Relaxed structures: Pt(111) on ThO2(110) (fluorite structure)

The metal film is strained to fit the substrate, and the learned potential PET-MAD placed it. DFT then relaxed the substrate's upper half and the film's two nearest planes, with the rest of the film rigid.

The strained film alone (64 Pt atoms), relaxed in r2SCAN+rVV10:
64
Lattice="0 5.5869 0 -19.7526 0 0 0 0 28.2211" pbc="T T F"
Pt -13.835 1.255 15.849
Pt -6.419 1.116 15.942
Pt -1.597 1.115 15.927
Pt -18.949 2.519 15.934
Pt -8.815 2.518 15.938
Pt -4.006 2.51 15.926
Pt -6.42 3.91 15.949
Pt -1.599 3.908 15.934
Pt -13.828 4.047 15.854
Pt -18.95 5.313 15.934
Pt -8.815 5.313 15.939
Pt -4.008 5.306 15.931
Pt -16.538 1.131 15.978
Pt -11.175 1.131 15.959
Pt -16.537 3.926 15.977
Pt -11.17 3.925 15.96
Pt -12.31 2.522 18.079
Pt -12.311 5.316 18.075
Pt -19.713 1.124 18.184
Pt -14.774 1.127 18.206
Pt -9.767 1.124 18.213
Pt -4.84 1.12 18.184
Pt -17.256 2.524 18.192
Pt -7.291 2.517 18.196
Pt -2.399 2.517 18.184
Pt -19.712 3.92 18.183
Pt -14.771 3.921 18.207
Pt -9.765 3.918 18.214
Pt -4.84 3.916 18.182
Pt -17.255 5.317 18.193
Pt -7.294 5.311 18.197
Pt -2.402 5.31 18.183
Pt -18.05 1.125 20.372
Pt -13.112 1.125 20.372
Pt -8.174 1.125 20.372
Pt -3.236 1.125 20.372
Pt -15.581 2.521 20.372
Pt -10.643 2.521 20.372
Pt -5.705 2.521 20.372
Pt -0.767 2.521 20.372
Pt -18.05 3.918 20.372
Pt -13.112 3.918 20.372
Pt -8.174 3.918 20.372
Pt -3.236 3.918 20.372
Pt -15.581 5.315 20.372
Pt -10.643 5.315 20.372
Pt -5.705 5.315 20.372
Pt -0.767 5.315 20.372
Pt -16.404 1.125 22.638
Pt -11.466 1.125 22.638
Pt -6.528 1.125 22.638
Pt -1.589 1.125 22.638
Pt -18.873 2.521 22.638
Pt -13.935 2.521 22.638
Pt -8.997 2.521 22.638
Pt -4.059 2.521 22.638
Pt -16.404 3.918 22.638
Pt -11.466 3.918 22.638
Pt -6.528 3.918 22.638
Pt -1.589 3.918 22.638
Pt -18.873 5.315 22.638
Pt -13.935 5.315 22.638
Pt -8.997 5.315 22.638
Pt -4.059 5.315 22.638

The substrate's slab alone (50 O and 25 Th atoms), relaxed in r2SCAN+rVV10:
75
Lattice="0 5.5869 0 -19.7526 0 0 0 0 28.2211" pbc="T T F"
O -17.777 1.315 5.5
O -13.827 1.315 5.5
O -9.876 1.315 5.5
O -5.926 1.315 5.5
O -1.975 1.315 5.5
O -17.777 4.272 5.5
O -13.827 4.272 5.5
O -9.876 4.272 5.5
O -5.926 4.272 5.5
O -1.975 4.272 5.5
Th -15.801 0.001 5.588
Th -11.851 0.001 5.588
Th -7.9 0.001 5.588
Th -3.95 0.001 5.588
Th 0.001 0.001 5.588
Th -17.777 2.794 7.338
Th -13.826 2.794 7.338
Th -9.876 2.794 7.338
Th -5.925 2.794 7.338
Th -1.975 2.794 7.338
O -15.802 1.381 7.403
O -11.851 1.381 7.403
O -7.901 1.381 7.403
O -3.95 1.381 7.403
O 0 1.381 7.403
O -15.802 4.206 7.403
O -11.851 4.206 7.403
O -7.901 4.206 7.403
O -3.95 4.206 7.403
O 0 4.206 7.403
Th -15.802 0 9.384
Th -11.852 0 9.384
Th -7.901 0 9.384
Th -3.95 0 9.384
Th 0 0 9.384
O -17.777 1.397 9.384
O -13.827 1.397 9.384
O -9.876 1.397 9.384
O -5.926 1.397 9.384
O -1.975 1.397 9.384
O -17.777 4.19 9.384
O -13.827 4.19 9.384
O -9.876 4.19 9.384
O -5.926 4.19 9.384
O -1.975 4.19 9.384
O -15.802 1.381 11.366
O -11.851 1.381 11.366
O -7.901 1.381 11.366
O -3.95 1.381 11.366
O 0 1.381 11.366
Th -17.777 2.794 11.431
Th -13.826 2.794 11.431
Th -9.876 2.794 11.431
Th -5.925 2.794 11.431
Th -1.974 2.794 11.431
O -15.802 4.206 11.367
O -11.851 4.206 11.367
O -7.901 4.206 11.367
O -3.95 4.206 11.367
O 0 4.206 11.367
Th -15.801 0.001 13.182
Th -11.851 0.001 13.182
Th -7.9 0.001 13.182
Th -3.949 0.001 13.182
Th 0.001 0.001 13.182
O -17.777 1.317 13.27
O -13.827 1.317 13.27
O -9.876 1.317 13.27
O -5.926 1.317 13.27
O -1.975 1.317 13.27
O -17.777 4.273 13.27
O -13.827 4.273 13.27
O -9.876 4.273 13.27
O -5.926 4.273 13.27
O -1.975 4.273 13.27

The strained film alone (64 Pt atoms), relaxed in r2SCAN+rVV10:
64
Lattice="0 5.5869 0 -19.7526 0 0 0 0 28.2211" pbc="T T F"
Pt -16.428 0.626 15.612
Pt -11.49 0.626 15.612
Pt -6.552 0.626 15.612
Pt -1.614 0.626 15.612
Pt -18.897 2.023 15.612
Pt -13.959 2.023 15.612
Pt -9.021 2.023 15.612
Pt -4.083 2.023 15.612
Pt -16.428 3.419 15.612
Pt -11.49 3.419 15.612
Pt -6.552 3.419 15.612
Pt -1.614 3.419 15.612
Pt -18.897 4.816 15.612
Pt -13.959 4.816 15.612
Pt -9.021 4.816 15.612
Pt -4.083 4.816 15.612
Pt -19.738 0.629 17.844
Pt -14.8 0.629 17.844
Pt -9.862 0.629 17.844
Pt -4.924 0.629 17.844
Pt -17.269 2.026 17.844
Pt -12.331 2.026 17.844
Pt -7.393 2.026 17.844
Pt -2.455 2.026 17.844
Pt -19.738 3.423 17.844
Pt -14.8 3.423 17.844
Pt -9.862 3.423 17.844
Pt -4.924 3.423 17.844
Pt -17.269 4.819 17.844
Pt -12.331 4.819 17.844
Pt -7.393 4.819 17.844
Pt -2.455 4.819 17.844
Pt -18.102 0.632 20.03
Pt -13.164 0.632 20.03
Pt -8.226 0.632 20.03
Pt -3.288 0.632 20.03
Pt -15.633 2.029 20.03
Pt -10.695 2.029 20.03
Pt -5.757 2.029 20.03
Pt -0.819 2.029 20.03
Pt -18.102 3.426 20.03
Pt -13.164 3.426 20.03
Pt -8.226 3.426 20.03
Pt -3.288 3.426 20.03
Pt -15.633 4.822 20.03
Pt -10.695 4.822 20.03
Pt -5.757 4.822 20.03
Pt -0.819 4.822 20.03
Pt -16.456 0.632 22.297
Pt -11.518 0.632 22.297
Pt -6.58 0.632 22.297
Pt -1.642 0.632 22.297
Pt -18.925 2.029 22.297
Pt -13.987 2.029 22.297
Pt -9.049 2.029 22.297
Pt -4.111 2.029 22.297
Pt -16.456 3.426 22.297
Pt -11.518 3.426 22.297
Pt -6.58 3.426 22.297
Pt -1.642 3.426 22.297
Pt -18.925 4.822 22.297
Pt -13.987 4.822 22.297
Pt -9.049 4.822 22.297
Pt -4.111 4.822 22.297
